Relaxed surfaces of RuPdCu (R-3m)

Miller indices refer to the conventional cell with roughly a = 2.7 Å, c = 38.6 Å. A slab's termination, or an adsorbate's site, needn't be the most stable one. Unless it was free, the lattice is the bulk crystal's, which may come from another functional.

A (0001) slab (2 Cu, 2 Pd and 2 Ru atoms), relaxed in RPBE with the first 2 atoms held:
6
Lattice="2.749 0 0 -1.3745 2.3807 0 0 0 25.249" pbc="T T F"
Pd 1.375 0.794 11.404
Ru 0 0 13.714
Cu 0 0 7.239
Cu 0 1.587 9.228
Ru 1.375 0.794 15.733
Pd 0 0 18.014

A (0001) slab with H added as an adsorbate (8 Cu, 1 H, 8 Pd and 8 Ru atoms), relaxed in RPBE with the first 16 atoms held:
25
Lattice="5.4981 0 0 -2.749 4.7615 0 0 0 25.249" pbc="T T F"
Cu 0 0 5.989
Cu 2.749 0 5.989
Cu -1.375 2.381 5.989
Cu 1.375 2.381 5.989
Cu 0 1.587 7.978
Cu 2.749 1.587 7.978
Cu -1.375 3.968 7.978
Cu 1.375 3.968 7.978
Pd 1.375 0.794 10.154
Pd 4.124 0.794 10.154
Pd 0 3.174 10.154
Pd 2.749 3.174 10.154
Ru 0 0 12.464
Ru 2.749 0 12.464
Ru -1.375 2.381 12.464
Ru 1.375 2.381 12.464
Ru 1.375 0.799 14.473
Ru 4.124 0.794 14.476
Ru 0.005 3.172 14.473
Ru 2.744 3.172 14.473
Pd 2.758 0.005 16.795
Pd 5.489 0.005 16.795
Pd 1.375 2.381 16.766
Pd 4.124 2.37 16.795
H -1.375 3.968 17.69

A (0001) slab with H added as an adsorbate (8 Cu, 1 H, 8 Pd and 8 Ru atoms), relaxed in RPBE with the first 16 atoms held:
25
Lattice="5.4981 0 0 -2.749 4.7615 0 0 0 25.249" pbc="T T F"
Pd 0 0 5.985
Pd 2.749 0 5.985
Pd -1.375 2.381 5.985
Pd 1.375 2.381 5.985
Ru 1.375 0.794 8.266
Ru 4.124 0.794 8.266
Ru 0 3.174 8.266
Ru 2.749 3.174 8.266
Ru 0 0 10.285
Ru 2.749 0 10.285
Ru -1.375 2.381 10.285
Ru 1.375 2.381 10.285
Pd 1.375 0.794 12.595
Pd 4.124 0.794 12.595
Pd 0 3.174 12.595
Pd 2.749 3.174 12.595
Cu -0.009 1.592 14.746
Cu 2.758 1.592 14.746
Cu -1.375 3.958 14.746
Cu 1.375 3.968 14.827
Cu -1.375 2.381 16.717
Cu 0.015 0.009 16.794
Cu 2.734 0.009 16.794
Cu 1.375 2.363 16.794
H 1.375 0.794 17.608

A (0001) slab with H added as an adsorbate (8 Cu, 1 H, 8 Pd and 8 Ru atoms), relaxed in RPBE with the first 16 atoms held:
25
Lattice="5.4981 0 0 -2.749 4.7615 0 0 0 25.249" pbc="T T F"
Cu 0 0 5.989
Cu 2.749 0 5.989
Cu -1.375 2.381 5.989
Cu 1.375 2.381 5.989
Cu 0 1.587 7.978
Cu 2.749 1.587 7.978
Cu -1.375 3.968 7.978
Cu 1.375 3.968 7.978
Pd 1.375 0.794 10.154
Pd 4.124 0.794 10.154
Pd 0 3.174 10.154
Pd 2.749 3.174 10.154
Ru 0 0 12.464
Ru 2.749 0 12.464
Ru -1.375 2.381 12.464
Ru 1.375 2.381 12.464
Ru 1.403 0.81 14.477
Ru 4.095 0.81 14.477
Ru 2.749 3.141 14.477
Ru 0 3.174 14.472
Pd 0 0 16.754
Pd 2.749 0.002 16.78
Pd 1.376 2.38 16.78
Pd 4.122 2.38 16.78
H 0 0 18.322

A (0001) slab with CO added as an adsorbate (1 C, 8 Cu, 1 O, 8 Pd and 8 Ru atoms), relaxed in RPBE with the first 16 atoms held:
26
Lattice="5.4981 0 0 -2.749 4.7615 0 0 0 25.249" pbc="T T F"
Cu 0 0 5.989
Cu 2.749 0 5.989
Cu -1.375 2.381 5.989
Cu 1.375 2.381 5.989
Cu 0 1.587 7.978
Cu 2.749 1.587 7.978
Cu -1.375 3.968 7.978
Cu 1.375 3.968 7.978
Pd 1.375 0.794 10.154
Pd 4.124 0.794 10.154
Pd 0 3.174 10.154
Pd 2.749 3.174 10.154
Ru 0 0 12.464
Ru 2.749 0 12.464
Ru -1.375 2.381 12.464
Ru 1.375 2.381 12.464
Ru 1.375 0.793 14.47
Ru 4.124 0.791 14.477
Ru 0.002 3.175 14.477
Ru 2.747 3.175 14.477
Pd -1.375 2.38 16.714
Pd 1.375 2.384 16.849
Pd 0.004 4.758 16.849
Pd 2.745 4.758 16.849
C 1.375 0.793 18.235
O 1.375 0.792 19.417

A (0001) slab with CO added as an adsorbate (1 C, 8 Cu, 1 O, 8 Pd and 8 Ru atoms), relaxed in RPBE with the first 16 atoms held:
26
Lattice="5.4981 0 0 -2.749 4.7615 0 0 0 25.249" pbc="T T F"
Cu 0 0 5.989
Cu 2.749 0 5.989
Cu -1.375 2.381 5.989
Cu 1.375 2.381 5.989
Cu 0 1.587 7.978
Cu 2.749 1.587 7.978
Cu -1.375 3.968 7.978
Cu 1.375 3.968 7.978
Pd 1.375 0.794 10.154
Pd 4.124 0.794 10.154
Pd 0 3.174 10.154
Pd 2.749 3.174 10.154
Ru 0 0 12.464
Ru 2.749 0 12.464
Ru -1.375 2.381 12.464
Ru 1.375 2.381 12.464
Ru 1.375 0.806 14.467
Ru 4.126 0.795 14.496
Ru 0.011 3.169 14.467
Ru 2.738 3.168 14.466
Pd 1.378 2.383 16.743
Pd -1.372 2.389 16.831
Pd -2.74 4.759 16.831
Pd -0.003 4.76 16.829
C -1.372 3.97 18.267
O -1.363 3.975 19.446

A (0001) slab with CO added as an adsorbate (1 C, 8 Cu, 1 O, 8 Pd and 8 Ru atoms), relaxed in RPBE with the first 16 atoms held:
26
Lattice="5.4981 0 0 -2.749 4.7615 0 0 0 25.249" pbc="T T F"
Cu 0 0 5.989
Cu 2.749 0 5.989
Cu -1.375 2.381 5.989
Cu 1.375 2.381 5.989
Cu 0 1.587 7.978
Cu 2.749 1.587 7.978
Cu -1.375 3.968 7.978
Cu 1.375 3.968 7.978
Pd 1.375 0.794 10.154
Pd 4.124 0.794 10.154
Pd 0 3.174 10.154
Pd 2.749 3.174 10.154
Ru 0 0 12.464
Ru 2.749 0 12.464
Ru -1.375 2.381 12.464
Ru 1.375 2.381 12.464
Ru 1.379 0.796 14.49
Ru 4.119 0.796 14.49
Ru 0 3.174 14.456
Ru 2.749 3.169 14.49
Pd 2.749 0 16.734
Pd -1.374 2.381 16.734
Pd 1.374 2.381 16.734
Pd 0 0 16.98
C 0 0 18.886
O 0 0 20.04
